Relaxed structures: P63/mmc MoSe2(0001) on Fdd2 Ba3P4(100)

12 cells of MoSe2(0001) on 2 of Ba3P4(100), with [11-20] along [011]; the film is strained by +3.8% and −4.7% in the plane and +0.8% along its normal. The learned potential PET-MAD placed the film on the substrate, for up to three pairs of terminations. DFT then relaxed up to 6 Å on each side of the interface, with the rest of the substrate held and the rest of the film rigid, and the same atoms of each slab alone.

The interface (36 Ba, 48 Mo, 48 P and 96 Se atoms), relaxed in r2SCAN+rVV10:
228
Lattice="-3.0919 9.1085 0 -12.3677 0 0 0 0 61.44" pbc="T T F"
P -7.465 2.938 6.818
P -1.282 2.938 6.818
P -13.47 4.742 7.949
P -7.286 4.742 7.949
Ba -10.346 3.933 8.143
Ba -4.162 3.933 8.143
Ba -13.458 7.509 9.046
Ba -7.274 7.509 9.046
Ba -7.375 1.709 9.501
Ba -1.192 1.709 9.501
P -7.915 4.696 10.226
P -1.731 4.696 10.226
P -10.546 1.351 10.357
P -4.363 1.351 10.357
P -9.56 6.134 10.733
P -3.377 6.134 10.733
P -9.247 0.003 11.559
P -3.063 0.003 11.559
Ba -12.313 5.976 12.572
Ba -6.129 5.976 12.572
Ba -12.365 0 12.665
Ba -6.181 0 12.665
Ba -9.222 3.077 12.743
Ba -3.039 3.077 12.743
P -12.406 9.052 13.819
P -6.222 9.052 13.819
P -12.238 3.161 14.1
P -6.054 3.161 14.1
P -13.784 7.716 14.936
P -7.6 7.716 14.936
P -10.86 4.498 15.217
P -4.676 4.498 15.217
Ba -10.768 7.631 16.293
Ba -4.585 7.631 16.293
Ba -10.768 1.478 16.449
Ba -4.585 1.478 16.449
Ba -13.911 4.554 16.371
Ba -7.727 4.554 16.371
P -10.86 4.611 17.524
P -4.676 4.611 17.524
P -7.6 1.393 17.806
P -1.416 1.393 17.806
P -12.238 5.947 18.642
P -6.054 5.947 18.642
P -6.222 0.056 18.923
P -0.038 0.056 18.923
Ba -9.222 6.032 19.999
Ba -3.039 6.032 19.999
Ba -9.273 0 20.077
Ba -3.089 0 20.077
Ba -12.314 3.077 20.155
Ba -6.13 3.077 20.155
P -9.314 9.052 21.23
P -3.13 9.052 21.23
P -9.146 3.161 21.512
P -2.962 3.161 21.512
P -10.692 7.716 22.348
P -4.508 7.716 22.348
P -7.768 4.498 22.629
P -1.584 4.498 22.629
Ba -1.54 1.506 23.744
Ba -10.844 4.513 23.742
Ba -13.759 7.626 23.661
Ba -7.696 7.635 23.72
Ba -7.55 1.514 23.953
Ba -4.606 4.696 23.955
P -7.801 4.671 24.854
P -13.876 4.526 24.976
P -10.687 1.586 25.068
P -4.431 1.126 25.676
P -9.315 6.038 25.935
P -9.351 0.144 26.162
P -2.682 5.908 26.227
P -5.632 2.76 26.572
Ba -3.332 9.069 26.849
P -6.676 8.481 26.854
Ba -8.904 3.147 27.491
P -8.075 6.776 27.538
Ba -12.223 6.162 27.561
Ba -2.794 2.948 27.71
P -9.757 0.038 28.321
Ba -6.438 0.284 28.309
Ba -5.097 6.084 28.461
P -14.393 7.649 28.964
Se -2.378 3.662 31.108
Se -1.351 0.579 31.163
Se -4.695 1.344 31.165
Se -8.084 2.112 31.155
Se -11.415 2.869 31.195
Se -5.744 4.36 31.192
Se -9.117 5.128 31.175
Se -12.441 5.908 31.201
Se -6.78 7.41 31.175
Se -10.153 8.146 31.241
Se -3.428 6.673 31.254
Se -13.492 8.965 31.279
Mo -3.232 0.097 32.836
Mo -6.611 0.896 32.841
Mo -0.977 2.412 32.834
Mo -4.195 3.16 32.832
Mo -9.912 1.661 32.915
Mo -7.655 3.898 32.85
Mo -10.975 4.672 32.869
Mo -1.953 5.402 32.858
Mo -5.328 6.183 32.876
Mo -8.638 6.919 32.852
Mo -12.037 7.716 32.891
Mo -2.991 8.486 32.892
Se -1.39 0.609 34.518
Se -4.708 1.35 34.481
Se -8.035 2.113 34.546
Se -11.456 2.867 34.517
Se -2.392 3.628 34.548
Se -5.736 4.347 34.496
Se -9.097 5.135 34.529
Se -12.453 5.898 34.537
Se -3.436 6.654 34.533
Se -6.782 7.425 34.525
Se -10.114 8.186 34.509
Se -13.484 8.958 34.569
Se -3.22 0.201 37.779
Se -6.569 0.96 37.779
Se -9.919 1.719 37.779
Se -0.901 2.478 37.779
Se -4.25 3.237 37.779
Se -7.6 3.996 37.779
Se -10.95 4.755 37.779
Se -1.931 5.514 37.779
Se -5.281 6.273 37.779
Se -8.631 7.032 37.779
Se -11.98 7.792 37.779
Se -2.962 8.55 37.779
Mo -1.341 0.677 39.444
Mo -4.691 1.436 39.444
Mo -8.04 2.195 39.444
Mo -11.39 2.954 39.444
Mo -2.372 3.713 39.444
Mo -5.722 4.473 39.444
Mo -9.071 5.232 39.444
Mo -12.421 5.991 39.444
Mo -3.403 6.75 39.444
Mo -6.752 7.509 39.444
Mo -10.102 8.268 39.444
Mo -13.451 9.027 39.444
Se -3.22 0.201 41.11
Se -6.57 0.96 41.11
Se -9.919 1.719 41.11
Se -0.901 2.478 41.11
Se -4.251 3.237 41.11
Se -7.6 3.996 41.11
Se -10.95 4.755 41.11
Se -1.932 5.514 41.11
Se -5.281 6.273 41.11
Se -8.631 7.032 41.11
Se -11.981 7.792 41.11
Se -2.963 8.55 41.11
Se -1.34 0.693 44.404
Se -4.689 1.452 44.404
Se -8.039 2.211 44.404
Se -11.389 2.97 44.404
Se -2.37 3.729 44.404
Se -5.72 4.488 44.404
Se -9.07 5.247 44.404
Se -12.419 6.006 44.404
Se -3.401 6.766 44.404
Se -6.751 7.524 44.404
Se -10.1 8.284 44.404
Se -13.45 9.043 44.404
Mo -3.219 0.217 46.069
Mo -6.569 0.976 46.069
Mo -9.918 1.735 46.069
Mo -0.9 2.494 46.069
Mo -4.25 3.253 46.069
Mo -7.599 4.012 46.069
Mo -10.949 4.771 46.069
Mo -1.931 5.53 46.069
Mo -5.28 6.289 46.069
Mo -8.63 7.048 46.069
Mo -11.98 7.807 46.069
Mo -2.961 8.566 46.069
Se -1.341 0.693 47.733
Se -4.69 1.452 47.733
Se -8.04 2.211 47.733
Se -11.389 2.97 47.733
Se -2.371 3.729 47.733
Se -5.721 4.489 47.733
Se -9.07 5.247 47.733
Se -12.42 6.007 47.733
Se -3.402 6.766 47.733
Se -6.751 7.525 47.733
Se -10.101 8.284 47.733
Se -13.451 9.043 47.733
Se -3.21 0.19 51.056
Se -6.559 0.949 51.056
Se -9.909 1.708 51.056
Se -0.891 2.467 51.056
Se -4.24 3.226 51.056
Se -7.59 3.985 51.056
Se -10.94 4.744 51.056
Se -1.922 5.503 51.056
Se -5.271 6.262 51.056
Se -8.621 7.021 51.056
Se -11.97 7.78 51.056
Se -2.952 8.539 51.056
Mo -1.331 0.665 52.712
Mo -4.681 1.424 52.712
Mo -8.03 2.183 52.712
Mo -11.38 2.942 52.712
Mo -2.362 3.701 52.712
Mo -5.711 4.46 52.712
Mo -9.061 5.219 52.712
Mo -12.41 5.978 52.712
Mo -3.392 6.737 52.712
Mo -6.742 7.496 52.712
Mo -10.091 8.255 52.712
Mo -13.441 9.014 52.712
Se -3.207 0.19 54.372
Se -6.557 0.949 54.372
Se -9.906 1.708 54.372
Se -0.888 2.467 54.372
Se -4.238 3.226 54.372
Se -7.587 3.985 54.372
Se -10.937 4.744 54.372
Se -1.919 5.503 54.372
Se -5.268 6.263 54.372
Se -8.618 7.022 54.372
Se -11.968 7.781 54.372
Se -2.949 8.54 54.372

The strained slab of P63/mmc MoSe2(0001) alone (48 Mo and 96 Se atoms), relaxed in r2SCAN+rVV10:
144
Lattice="-3.0919 9.1085 0 -12.3677 0 0 0 0 38.4" pbc="T T F"
Se -10.286 0.121 7.614
Se -1.268 0.88 7.614
Se -4.618 1.639 7.614
Se -7.967 2.398 7.614
Se -11.317 3.157 7.614
Se -2.299 3.916 7.614
Se -5.649 4.675 7.614
Se -8.998 5.434 7.614
Se -12.348 6.193 7.614
Se -3.329 6.952 7.614
Se -6.679 7.711 7.614
Se -10.029 8.47 7.614
Mo -3.146 0.405 9.272
Mo -6.496 1.164 9.272
Mo -9.845 1.923 9.272
Mo -13.195 2.682 9.272
Mo -4.177 3.441 9.272
Mo -7.526 4.2 9.272
Mo -10.876 4.959 9.272
Mo -14.226 5.718 9.272
Mo -5.207 6.477 9.272
Mo -8.557 7.236 9.272
Mo -11.907 7.995 9.272
Mo -15.256 8.755 9.272
Se -10.287 0.12 10.931
Se -1.269 0.879 10.931
Se -4.618 1.638 10.931
Se -7.968 2.397 10.931
Se -11.317 3.156 10.931
Se -2.299 3.915 10.931
Se -5.649 4.674 10.931
Se -8.998 5.433 10.931
Se -12.348 6.192 10.931
Se -3.33 6.951 10.931
Se -6.68 7.71 10.931
Se -10.029 8.47 10.931
Se -3.142 0.387 14.222
Se -6.491 1.146 14.222
Se -9.841 1.905 14.222
Se -13.19 2.664 14.222
Se -4.172 3.423 14.222
Se -7.522 4.182 14.222
Se -10.871 4.941 14.222
Se -14.221 5.7 14.222
Se -5.203 6.459 14.222
Se -8.553 7.218 14.222
Se -11.902 7.977 14.222
Se -15.252 8.736 14.222
Mo -10.281 0.104 15.888
Mo -1.263 0.863 15.888
Mo -4.613 1.622 15.888
Mo -7.962 2.381 15.888
Mo -11.312 3.14 15.888
Mo -2.294 3.899 15.888
Mo -5.643 4.658 15.888
Mo -8.993 5.417 15.888
Mo -12.343 6.176 15.888
Mo -3.324 6.935 15.888
Mo -6.674 7.694 15.888
Mo -10.024 8.454 15.888
Se -3.142 0.387 17.553
Se -6.492 1.146 17.553
Se -9.841 1.905 17.553
Se -13.191 2.664 17.553
Se -4.173 3.423 17.553
Se -7.522 4.182 17.553
Se -10.872 4.941 17.553
Se -14.221 5.7 17.553
Se -5.203 6.459 17.553
Se -8.553 7.218 17.553
Se -11.902 7.977 17.553
Se -15.252 8.736 17.553
Se -10.28 0.12 20.848
Se -1.262 0.879 20.848
Se -4.611 1.638 20.848
Se -7.961 2.397 20.848
Se -11.31 3.156 20.848
Se -2.292 3.915 20.848
Se -5.642 4.674 20.848
Se -8.992 5.433 20.848
Se -12.341 6.192 20.848
Se -3.323 6.951 20.848
Se -6.673 7.71 20.848
Se -10.022 8.469 20.848
Mo -3.141 0.403 22.513
Mo -6.491 1.162 22.513
Mo -9.84 1.921 22.513
Mo -13.19 2.68 22.513
Mo -4.172 3.439 22.513
Mo -7.521 4.198 22.513
Mo -10.871 4.957 22.513
Mo -14.22 5.716 22.513
Mo -5.202 6.475 22.513
Mo -8.552 7.234 22.513
Mo -11.901 7.993 22.513
Mo -15.251 8.752 22.513
Se -10.28 0.12 24.177
Se -1.262 0.879 24.177
Se -4.612 1.638 24.177
Se -7.962 2.397 24.177
Se -11.311 3.156 24.177
Se -2.293 3.915 24.177
Se -5.643 4.674 24.177
Se -8.992 5.433 24.177
Se -12.342 6.192 24.177
Se -3.324 6.951 24.177
Se -6.673 7.71 24.177
Se -10.023 8.47 24.177
Se -3.132 0.376 27.5
Se -6.481 1.135 27.5
Se -9.831 1.894 27.5
Se -13.181 2.653 27.5
Se -4.162 3.412 27.5
Se -7.512 4.171 27.5
Se -10.862 4.93 27.5
Se -14.211 5.689 27.5
Se -5.193 6.448 27.5
Se -8.543 7.207 27.5
Se -11.892 7.966 27.5
Se -15.242 8.725 27.5
Mo -10.271 0.091 29.155
Mo -1.253 0.85 29.155
Mo -4.603 1.609 29.155
Mo -7.952 2.369 29.155
Mo -11.302 3.127 29.155
Mo -2.284 3.886 29.155
Mo -5.633 4.646 29.155
Mo -8.983 5.405 29.155
Mo -12.332 6.164 29.155
Mo -3.314 6.923 29.155
Mo -6.664 7.682 29.155
Mo -10.013 8.441 29.155
Se -3.129 0.376 30.815
Se -6.479 1.135 30.815
Se -9.828 1.894 30.815
Se -13.178 2.653 30.815
Se -4.16 3.412 30.815
Se -7.509 4.171 30.815
Se -10.859 4.93 30.815
Se -14.208 5.689 30.815
Se -5.19 6.448 30.815
Se -8.54 7.207 30.815
Se -11.889 7.966 30.815
Se -15.239 8.725 30.815
